Relaxed surfaces of Mg3SeTe2 (Cmc21)

Miller indices refer to the conventional cell with roughly a = 13.4 Å, b = 7.7 Å, c = 7.2 Å. A slab's termination, or an adsorbate's site, needn't be the most stable one. Unless it was free, the lattice is the bulk crystal's, which may come from another functional.

A (100) slab (12 Mg, 4 Se and 8 Te atoms), relaxed in r2SCAN:
24
Lattice="7.2249 0 0 0 7.7024 0 0 0 25.422" pbc="T T F"
Te 4.48 1.435 6.958
Te 0.867 6.267 6.958
Mg 7.039 0.951 7.743
Mg 3.427 6.751 7.743
Mg 3.554 2.699 9.236
Mg 7.166 5.004 9.236
Se 0.932 2.589 9.376
Se 4.544 5.113 9.376
Te 4.571 1.31 11.488
Mg 0.156 1.381 11.536
Mg 3.769 6.321 11.536
Te 0.958 6.392 11.488
Te 0.958 2.541 13.934
Mg 3.769 2.47 13.886
Mg 0.156 5.233 13.886
Te 4.571 5.161 13.934
Se 4.544 1.262 16.046
Se 0.932 6.441 16.046
Mg 7.166 1.152 16.186
Mg 3.554 6.55 16.186
Mg 3.427 2.9 17.679
Mg 7.039 4.803 17.679
Te 0.867 2.416 18.464
Te 4.48 5.286 18.464

A (110) slab (12 Mg, 4 Se and 8 Te atoms), relaxed in r2SCAN with the first 8 atoms held:
24
Lattice="7.2249 0 0 0 7.7361 0 0 0 25.5755" pbc="T T F"
Mg 7.09 6.383 11.596
Te 0.887 1.244 11.709
Mg 3.684 1.164 11.735
Se 4.495 6.442 11.699
Mg 3.684 5.233 13.84
Te 0.887 5.17 13.895
Te 4.5 2.566 14.012
Mg 0.072 2.503 14.068
Te 0.802 1.493 7.027
Te 4.437 6.297 7.147
Mg 3.376 0.988 7.685
Mg 7.007 6.842 7.843
Mg 0.12 2.733 9.41
Te 4.52 2.662 9.544
Se 0.883 5.236 9.517
Mg 3.513 5.293 9.56
Se 0.871 1.325 16.232
Te 4.506 6.499 16.187
Mg 0.11 6.555 16.256
Mg 3.489 1.366 16.359
Mg 6.822 2.925 17.792
Mg 3.354 4.683 17.919
Se 4.439 2.501 18.416
Te 0.791 5.236 18.598

A (310) slab (18 Mg, 6 Se and 12 Te atoms), relaxed in r2SCAN:
36
Lattice="7.2249 0 0 0 13.3604 0 0 0 23.6183" pbc="T T F"
Te 0.774 4.481 6.971
Te 0.814 13.355 7.052
Se 0.867 8.99 7.217
Mg 3.301 4.503 7.786
Mg 3.178 9.085 8.04
Mg 3.31 13.252 7.989
Mg 0.202 6.816 8.349
Mg 7.214 11.071 8.384
Mg 0.211 2.257 8.547
Te 4.588 6.785 8.606
Te 4.572 2.242 8.696
Se 4.564 11.135 8.663
Te 1.011 11.183 11.044
Se 0.974 2.299 11.091
Te 0.995 6.636 11.084
Mg 3.825 11.177 11.166
Mg 3.566 2.39 11.326
Mg 3.793 6.574 11.31
Mg 0.18 0.165 12.309
Mg 7.178 4.348 12.292
Te 4.607 0.103 12.534
Se 4.586 4.44 12.528
Mg 0.212 8.922 12.452
Te 4.624 8.917 12.574
Te 0.959 4.496 14.922
Se 0.951 8.964 14.956
Te 0.975 13.314 15.012
Mg 3.824 4.481 15.071
Mg 3.602 9.028 15.235
Mg 3.815 13.283 15.269
Mg 6.922 6.847 15.63
Mg 6.79 11.014 15.578
Mg 6.914 2.236 15.832
Se 4.479 11.109 16.401
Te 4.386 2.258 16.647
Te 4.426 6.744 16.566

A (010) slab (18 Mg, 6 Se and 12 Te atoms), relaxed in r2SCAN:
36
Lattice="7.2249 0 0 0 13.4187 0 0 0 23.6075" pbc="T T F"
Te 4.423 4.518 7.074
Te 4.423 8.901 7.074
Se 4.454 0 7.157
Mg 6.8 0 7.838
Mg 6.93 4.597 7.983
Mg 6.93 8.821 7.983
Mg 3.817 2.144 8.367
Mg 3.817 11.275 8.367
Te 0.978 2.229 8.603
Mg 3.608 6.709 8.578
Te 0.978 11.189 8.603
Se 0.927 6.709 8.736
Se 4.593 6.709 11.044
Te 4.601 2.213 11.105
Te 4.601 11.205 11.105
Mg 7.197 6.709 11.165
Mg 0.174 2.113 11.31
Mg 0.174 11.306 11.31
Mg 3.787 4.597 12.297
Mg 3.787 8.822 12.297
Mg 3.584 0 12.443
Te 0.989 4.496 12.503
Te 0.989 8.923 12.503
Se 0.98 0 12.564
Se 4.54 0 14.872
Mg 7.22 0 15.03
Te 4.591 4.48 15.004
Te 4.591 8.939 15.004
Mg 0.204 4.565 15.24
Mg 0.204 8.853 15.24
Mg 3.318 2.112 15.625
Mg 3.318 11.307 15.625
Mg 3.188 6.709 15.77
Te 0.811 2.192 16.534
Se 0.841 6.709 16.45
Te 0.811 11.227 16.534

A (110) slab (12 Mg, 4 Se and 8 Te atoms), relaxed in r2SCAN:
24
Lattice="7.2249 0 0 0 7.7361 0 0 0 25.7149" pbc="T T F"
Te 0.859 1.429 7.066
Se 4.487 6.354 7.196
Mg 6.866 6.841 7.729
Mg 3.385 0.77 7.787
Mg 3.766 5.195 9.329
Mg 0.159 2.495 9.527
Te 0.956 5.192 9.503
Te 4.559 2.523 9.583
Se 0.947 1.316 11.73
Te 4.568 6.475 11.716
Mg 0.146 6.584 11.791
Mg 3.544 1.341 11.918
Mg 7.156 2.494 13.797
Mg 3.759 4.986 13.924
Se 4.559 2.518 13.985
Te 0.955 5.096 13.998
Te 0.946 1.311 16.132
Mg 3.771 1.34 16.188
Te 4.569 6.379 16.212
Mg 0.154 6.375 16.386
Mg 6.997 3.064 17.928
Mg 3.253 4.73 17.986
Se 0.875 5.217 18.519
Te 4.471 2.405 18.649

A (100) slab (18 Mg, 6 Se and 12 Te atoms), relaxed in r2SCAN with the first 12 atoms held:
36
Lattice="7.2249 0 0 0 7.7024 0 0 0 32.1314" pbc="T T F"
Te 0.887 2.523 13.869
Te 4.5 5.179 13.869
Mg 3.684 2.507 13.952
Mg 0.072 5.196 13.952
Mg 7.09 1.133 16.066
Se 4.495 1.252 16.066
Se 0.882 6.451 16.066
Mg 3.478 6.569 16.066
Mg 3.684 2.507 18.18
Mg 0.072 5.196 18.18
Te 0.887 2.523 18.262
Te 4.5 5.179 18.262
Te 4.38 1.442 6.957
Te 0.767 6.26 6.957
Mg 6.948 0.955 7.716
Mg 3.335 6.747 7.716
Mg 3.461 2.699 9.246
Mg 7.073 5.003 9.246
Se 0.835 2.582 9.359
Se 4.448 5.12 9.359
Te 4.465 1.336 11.521
Mg 0.047 1.351 11.495
Te 0.852 6.367 11.521
Mg 3.66 6.352 11.495
Te 4.465 1.336 20.61
Mg 0.047 1.351 20.637
Te 0.852 6.367 20.61
Mg 3.66 6.352 20.637
Se 0.835 2.582 22.772
Se 4.448 5.12 22.772
Mg 3.461 2.699 22.885
Mg 7.073 5.003 22.885
Mg 6.948 0.955 24.415
Mg 3.335 6.747 24.415
Te 4.38 1.442 25.174
Te 0.767 6.26 25.174
